Relaxed structures: P-6m2 MoP(10-11) on Cmcm SnSe(010)

5 cells of MoP(10-11) on 4 of SnSe(010), with [10-1-2] along [100]; the film is strained by +4.8% and +0.5% in the plane and −1.1% along its normal. The learned potential PET-MAD placed the film on the substrate, for up to three pairs of terminations. DFT then relaxed up to 6 Å on each side of the interface, with the rest of the substrate held and the rest of the film rigid, and the same atoms of each slab alone.

The interface (30 Mo, 30 P, 32 Se and 32 Sn atoms), relaxed in r2SCAN+rVV10:
124
Lattice="0 8.5105 0 -8.4568 -4.2553 0 0 0 48" pbc="T T F"
Sn -7.536 -0.167 7.234
Sn -3.308 -0.167 7.234
Sn -7.536 4.089 7.234
Sn -3.308 4.089 7.234
Se -5.265 -2.199 7.48
Se -5.265 2.057 7.48
Se -1.036 2.057 7.48
Se -1.036 6.312 7.48
Se -7.384 -0.076 9.935
Se -3.156 -0.076 9.935
Se -7.384 4.179 9.935
Se -3.156 4.179 9.935
Sn -5.438 -2.316 10.183
Sn -5.438 1.939 10.183
Sn -1.209 1.94 10.183
Sn -1.209 6.195 10.183
Sn -7.4 -2.128 13.171
Sn -7.4 2.128 13.171
Sn -3.171 2.128 13.171
Sn -3.171 6.383 13.171
Se -5.285 0 13.417
Se -1.057 0 13.417
Se -5.285 4.255 13.417
Se -1.057 4.255 13.417
Se -7.4 -2.128 15.877
Se -7.4 2.128 15.877
Se -3.171 2.128 15.877
Se -3.171 6.383 15.877
Sn -5.285 0 16.123
Sn -1.057 0 16.123
Sn -5.285 4.255 16.123
Sn -1.057 4.255 16.123
Sn -7.4 0 19.04
Sn -3.171 0 19.04
Sn -7.4 4.255 19.04
Sn -3.171 4.255 19.04
Se -5.285 -2.128 19.286
Se -5.285 2.128 19.286
Se -1.057 2.128 19.286
Se -1.057 6.383 19.286
Se -7.4 0 21.746
Se -3.171 0 21.746
Se -7.4 4.255 21.746
Se -3.171 4.255 21.746
Sn -5.285 -2.128 21.992
Sn -5.285 2.128 21.992
Sn -1.057 2.128 21.992
Sn -1.057 6.383 21.992
Sn -3.138 5.941 24.636
Sn -7.659 -2.736 24.911
Sn -7.1 1.521 24.909
Sn -3.156 1.506 24.969
Se -5.336 4.188 25.077
Se -0.993 4.183 25.075
Se -5.125 -0.33 25.581
Se -1.194 -0.336 25.569
Se -7.6 -2.207 27.636
Se -7.171 2.065 27.636
Se -3.152 2.322 27.617
Sn -5.403 3.98 27.752
Sn -0.905 3.975 27.751
Se -3.147 5.765 27.924
Sn -4.984 -0.471 28.385
Sn -1.331 -0.466 28.376
Mo -3.155 1.122 29.988
Mo -4.806 5.489 30.024
Mo -1.5 5.487 30.026
Mo -8.199 -3.067 30.071
Mo -6.571 1.195 30.067
P -6.553 -1.27 30.401
P -8.219 2.981 30.399
P -4.87 2.965 30.403
P -1.441 2.964 30.406
P -3.154 -1.24 30.526
Mo -8.236 -0.59 32.086
Mo -4.88 -0.6 32.09
Mo -1.438 -0.601 32.094
Mo -3.16 3.625 32.069
Mo -6.545 3.663 32.087
P -3.156 1.227 32.444
P -8.228 -3.014 32.48
P -6.541 1.238 32.479
P -4.85 5.461 32.457
P -1.463 5.459 32.456
Mo -6.536 -2.465 34.162
Mo -8.23 1.793 34.16
Mo -4.834 1.783 34.155
Mo -1.47 1.783 34.157
Mo -3.153 6.041 34.153
P -8.232 -0.662 34.516
P -4.847 -0.667 34.521
P -1.464 -0.666 34.522
P -6.534 3.593 34.517
P -3.154 3.589 34.512
Mo -6.54 -0.081 36.226
Mo -3.157 -0.082 36.226
Mo -8.231 4.174 36.226
Mo -4.849 4.174 36.226
Mo -1.466 4.174 36.226
P -6.542 -2.528 36.591
P -8.233 1.727 36.591
P -4.85 1.727 36.591
P -1.468 1.727 36.591
P -3.159 5.982 36.591
Mo -8.233 -1.926 38.288
Mo -4.85 -1.926 38.288
Mo -6.542 2.329 38.288
Mo -3.159 2.329 38.288
Mo -1.468 6.585 38.288
P -6.541 -0.093 38.663
P -3.158 -0.093 38.663
P -8.232 4.162 38.663
P -4.85 4.162 38.663
P -1.467 4.162 38.663
Mo -8.231 0.529 40.254
Mo -4.849 0.529 40.254
Mo -1.466 0.529 40.254
Mo -6.54 4.784 40.254
Mo -3.157 4.784 40.254
P -8.231 -1.946 40.754
P -4.849 -1.946 40.754
P -6.54 2.309 40.754
P -3.157 2.309 40.754
P -1.466 6.564 40.754

The strained slab of P-6m2 MoP(10-11) alone (30 Mo and 30 P atoms), relaxed in r2SCAN+rVV10:
60
Lattice="0 8.5105 0 -8.4568 -4.2553 0 0 0 24" pbc="T T F"
Mo -8.218 -3.078 6.685
Mo -6.526 1.177 6.685
Mo -3.143 1.177 6.685
Mo -4.835 5.433 6.685
Mo -1.452 5.433 6.685
P -6.534 -1.325 6.778
P -3.151 -1.325 6.778
P -8.225 2.93 6.778
P -4.842 2.93 6.778
P -1.459 2.93 6.778
Mo -8.227 -0.626 8.62
Mo -4.844 -0.626 8.62
Mo -1.461 -0.626 8.62
Mo -6.535 3.63 8.62
Mo -3.153 3.63 8.62
P -8.224 -3.082 8.993
P -6.532 1.173 8.993
P -3.15 1.173 8.993
P -4.841 5.428 8.993
P -1.458 5.428 8.993
Mo -6.536 -2.456 10.684
Mo -8.227 1.799 10.684
Mo -4.845 1.799 10.684
Mo -1.462 1.799 10.684
Mo -3.153 6.054 10.684
P -8.226 -0.649 11.035
P -4.844 -0.649 11.035
P -1.461 -0.649 11.035
P -6.535 3.606 11.035
P -3.152 3.607 11.035
Mo -6.537 -0.048 12.746
Mo -3.154 -0.048 12.746
Mo -8.229 4.208 12.746
Mo -4.846 4.208 12.746
Mo -1.463 4.208 12.746
P -6.539 -2.494 13.111
P -8.23 1.761 13.111
P -4.848 1.761 13.111
P -1.465 1.761 13.111
P -3.156 6.016 13.111
Mo -8.23 -1.892 14.809
Mo -4.847 -1.892 14.809
Mo -6.539 2.363 14.809
Mo -3.156 2.363 14.809
Mo -1.465 6.619 14.809
P -6.538 -0.059 15.184
P -3.155 -0.059 15.184
P -8.23 4.196 15.184
P -4.847 4.196 15.184
P -1.464 4.196 15.184
Mo -8.228 0.563 16.774
Mo -4.846 0.563 16.774
Mo -1.463 0.563 16.774
Mo -6.537 4.818 16.774
Mo -3.154 4.818 16.774
P -8.229 -1.912 17.274
P -4.846 -1.912 17.274
P -6.537 2.343 17.274
P -3.154 2.343 17.274
P -1.463 6.598 17.274
